Relaxed structures from a DFT study of SiH2Cl2 adsorbed on bare Cu(111)

They can include metastable forms and reference structures, such as a clean host or a free molecule. Learned potentials proposed many of the starting structures, and made any amorphous part.

A slab (Cl2Cu64H2Si), relaxed in r2SCAN+rVV10 with the first 32 atoms held:
69
Lattice="10.07 0 0 -5.035 8.7209 0 0 0 27" pbc="T T F"
Cu 0 1.454 5
Cu 2.518 1.454 5
Cu 5.035 1.454 5
Cu 7.553 1.454 5
Cu -1.259 3.634 5
Cu 1.259 3.634 5
Cu 3.776 3.634 5
Cu 6.294 3.634 5
Cu -2.518 5.814 5
Cu 0 5.814 5
Cu 2.518 5.814 5
Cu 5.035 5.814 5
Cu -3.776 7.994 5
Cu -1.259 7.994 5
Cu 1.259 7.994 5
Cu 3.776 7.994 5
Cu 1.259 0.727 7.056
Cu 3.776 0.727 7.056
Cu 6.294 0.727 7.056
Cu 8.811 0.727 7.056
Cu 0 2.907 7.056
Cu 2.518 2.907 7.056
Cu 5.035 2.907 7.056
Cu 7.553 2.907 7.056
Cu -1.259 5.087 7.056
Cu 1.259 5.087 7.056
Cu 3.776 5.087 7.056
Cu 6.294 5.087 7.056
Cu -2.518 7.267 7.056
Cu 0 7.267 7.056
Cu 2.518 7.267 7.056
Cu 5.035 7.267 7.056
Cu 2.491 0.015 9.114
Cu 4.994 0.019 9.101
Cu 7.517 0.023 9.086
Cu 10.038 0.019 9.093
Cu 1.222 2.2 9.092
Cu 3.745 2.196 9.103
Cu 6.26 2.2 9.09
Cu 8.773 2.2 9.086
Cu -0.04 4.383 9.096
Cu 2.482 4.38 9.098
Cu 5.006 4.38 9.103
Cu 7.515 4.386 9.101
Cu -1.305 6.567 9.134
Cu 1.219 6.564 9.096
Cu 3.741 6.563 9.092
Cu 6.268 6.556 9.115
Cu -0.05 1.483 11.12
Cu 2.459 1.513 11.117
Cu 4.994 1.497 11.121
Cu 7.507 1.48 11.118
Cu -1.294 3.631 11.111
Cu 6.236 3.647 11.121
Cu 1.215 3.659 11.127
Cu 3.725 3.663 11.131
Cu -0.015 5.822 11.127
Cu 2.474 5.839 11.127
Cu 4.954 5.834 11.118
Cu -3.854 8.039 11.133
Cu 1.244 8.026 11.111
Cu 3.726 8.023 11.12
Cu -2.584 5.804 11.186
Cu -1.284 8.056 11.186
H -2.751 5.495 12.761
H -1.097 8.352 12.762
Si -1.928 6.926 13.086
Cl -0.485 6.09 14.307
Cl -3.396 7.776 14.272

A slab (Cl2Cu64H2Si), relaxed in r2SCAN+rVV10 with the first 32 atoms held:
69
Lattice="10.07 0 0 -5.035 8.7209 0 0 0 27" pbc="T T F"
Cu 0 1.454 5
Cu 2.518 1.454 5
Cu 5.035 1.454 5
Cu 7.553 1.454 5
Cu -1.259 3.634 5
Cu 1.259 3.634 5
Cu 3.776 3.634 5
Cu 6.294 3.634 5
Cu -2.518 5.814 5
Cu 0 5.814 5
Cu 2.518 5.814 5
Cu 5.035 5.814 5
Cu -3.776 7.994 5
Cu -1.259 7.994 5
Cu 1.259 7.994 5
Cu 3.776 7.994 5
Cu 1.259 0.727 7.056
Cu 3.776 0.727 7.056
Cu 6.294 0.727 7.056
Cu 8.811 0.727 7.056
Cu 0 2.907 7.056
Cu 2.518 2.907 7.056
Cu 5.035 2.907 7.056
Cu 7.553 2.907 7.056
Cu -1.259 5.087 7.056
Cu 1.259 5.087 7.056
Cu 3.776 5.087 7.056
Cu 6.294 5.087 7.056
Cu -2.518 7.267 7.056
Cu 0 7.267 7.056
Cu 2.518 7.267 7.056
Cu 5.035 7.267 7.056
Cu 2.479 0.021 9.091
Cu 4.997 0.022 9.095
Cu 7.515 0.022 9.097
Cu 10.033 0.021 9.091
Cu 1.221 2.206 9.103
Cu 3.739 2.2 9.093
Cu 6.256 2.202 9.097
Cu 8.773 2.2 9.094
Cu -0.034 4.382 9.111
Cu 2.476 4.382 9.11
Cu 4.999 4.383 9.092
Cu 7.514 4.383 9.092
Cu -1.296 6.562 9.096
Cu 1.221 6.562 9.104
Cu 3.739 6.563 9.097
Cu 6.256 6.565 9.091
Cu -0.053 1.474 11.12
Cu 2.475 1.474 11.121
Cu 4.988 1.481 11.129
Cu 7.503 1.481 11.131
Cu -1.321 3.656 11.114
Cu 3.741 3.655 11.113
Cu 6.246 3.661 11.127
Cu -2.573 5.842 11.117
Cu 2.476 5.85 11.132
Cu 4.994 5.843 11.118
Cu -0.055 5.851 11.133
Cu -3.824 8.022 11.125
Cu -1.309 8.027 11.122
Cu 1.21 8.029 11.125
Cu 3.731 8.027 11.123
Cu 1.211 3.652 11.163
H 1.212 3.468 13.168
Cl -0.457 5.582 14.225
Cl 2.891 5.572 14.233
Si 1.213 4.41 14.337
H 1.208 3.71 15.634

A slab (Cl2Cu64H2Si), relaxed in rev-vdW-DF2 with the first 32 atoms held:
69
Lattice="10.204 0 0 -5.102 8.8369 0 0 0 27.3591" pbc="T T F"
Cu 0 1.473 5.066
Cu 2.551 1.473 5.066
Cu 5.102 1.473 5.066
Cu 7.653 1.473 5.066
Cu -1.276 3.682 5.066
Cu 1.276 3.682 5.066
Cu 3.826 3.682 5.066
Cu 6.378 3.682 5.066
Cu -2.551 5.891 5.066
Cu 0 5.891 5.066
Cu 2.551 5.891 5.066
Cu 5.102 5.891 5.066
Cu -3.826 8.1 5.066
Cu -1.276 8.1 5.066
Cu 1.276 8.1 5.066
Cu 3.826 8.1 5.066
Cu 1.276 0.737 7.15
Cu 3.826 0.737 7.15
Cu 6.378 0.737 7.15
Cu 8.928 0.737 7.15
Cu 0 2.946 7.15
Cu 2.551 2.946 7.15
Cu 5.102 2.946 7.15
Cu 7.653 2.946 7.15
Cu -1.276 5.155 7.15
Cu 1.276 5.155 7.15
Cu 3.826 5.155 7.15
Cu 6.378 5.155 7.15
Cu -2.551 7.364 7.15
Cu 0 7.364 7.15
Cu 2.552 7.364 7.15
Cu 5.102 7.364 7.15
Cu 2.527 0.014 9.233
Cu 5.061 0.018 9.221
Cu 7.619 0.023 9.204
Cu 10.171 0.019 9.208
Cu 1.24 2.228 9.209
Cu 3.797 2.225 9.221
Cu 6.345 2.228 9.208
Cu 8.891 2.227 9.204
Cu -0.038 4.439 9.212
Cu 2.518 4.438 9.217
Cu 5.074 4.437 9.221
Cu 7.617 4.445 9.221
Cu 1.239 6.65 9.212
Cu 3.793 6.649 9.209
Cu 6.354 6.641 9.233
Cu -1.321 6.654 9.255
Cu -0.047 1.5 11.268
Cu 2.495 1.531 11.264
Cu 5.063 1.514 11.267
Cu 7.61 1.498 11.268
Cu -1.308 3.678 11.256
Cu 1.235 3.705 11.274
Cu 3.779 3.709 11.279
Cu 6.322 3.695 11.267
Cu -2.615 5.884 11.33
Cu -0.009 5.897 11.266
Cu 2.511 5.915 11.274
Cu 5.024 5.91 11.264
Cu -3.904 8.145 11.27
Cu 1.263 8.131 11.256
Cu 3.779 8.128 11.268
Cu -1.301 8.16 11.33
H -2.76 5.596 12.939
H -1.125 8.43 12.939
Si -1.94 7.012 13.272
Cl -0.459 6.157 14.461
Cl -3.401 7.855 14.492

A slab (Cl2Cu64H2Si), relaxed in vdW-DF2 with the first 32 atoms held:
69
Lattice="10.6168 0 0 -5.3084 9.1944 0 0 0 28.4661" pbc="T T F"
Cu 0 1.533 5.271
Cu 2.655 1.533 5.271
Cu 5.308 1.533 5.271
Cu 7.963 1.533 5.271
Cu -1.327 3.831 5.271
Cu 1.327 3.831 5.271
Cu 3.981 3.831 5.271
Cu 6.636 3.831 5.271
Cu -2.655 6.13 5.271
Cu 0 6.13 5.271
Cu 2.655 6.13 5.271
Cu 5.308 6.13 5.271
Cu -3.981 8.428 5.271
Cu -1.327 8.428 5.271
Cu 1.327 8.428 5.271
Cu 3.981 8.428 5.271
Cu 1.327 0.766 7.439
Cu 3.981 0.766 7.439
Cu 6.636 0.766 7.439
Cu 9.289 0.766 7.439
Cu 0 3.065 7.439
Cu 2.655 3.065 7.439
Cu 5.308 3.065 7.439
Cu 7.963 3.065 7.439
Cu -1.327 5.363 7.439
Cu 1.327 5.363 7.439
Cu 3.981 5.363 7.439
Cu 6.636 5.363 7.439
Cu -2.655 7.662 7.439
Cu 0 7.662 7.439
Cu 2.655 7.662 7.439
Cu 5.308 7.662 7.439
Cu 2.631 0.014 9.589
Cu 5.288 0.015 9.585
Cu 7.94 0.015 9.587
Cu 10.594 0.014 9.59
Cu 1.305 2.313 9.588
Cu 3.96 2.313 9.588
Cu 6.613 2.313 9.588
Cu 9.266 2.313 9.587
Cu -0.023 4.61 9.587
Cu 2.632 4.611 9.59
Cu 5.286 4.61 9.588
Cu 7.94 4.609 9.586
Cu -1.349 6.909 9.584
Cu 1.305 6.91 9.587
Cu 3.958 6.909 9.588
Cu 6.612 6.91 9.59
Cu 2.634 1.55 11.737
Cu 5.287 1.547 11.743
Cu 7.94 1.547 11.743
Cu -0.025 1.551 11.736
Cu -1.35 3.846 11.743
Cu 1.304 3.846 11.744
Cu 3.96 3.845 11.744
Cu 6.614 3.845 11.743
Cu -2.675 6.141 11.736
Cu -0.021 6.143 11.739
Cu 2.631 6.144 11.744
Cu 5.285 6.142 11.739
Cu -4.004 8.444 11.743
Cu -1.344 8.442 11.732
Cu 1.305 8.443 11.743
Cu 3.955 8.442 11.739
H -2.632 6.254 14.858
H -1.243 8.275 14.904
Cl -4.09 8.736 15.222
Si -2.388 7.56 15.49
Cl -2.042 7.276 17.514
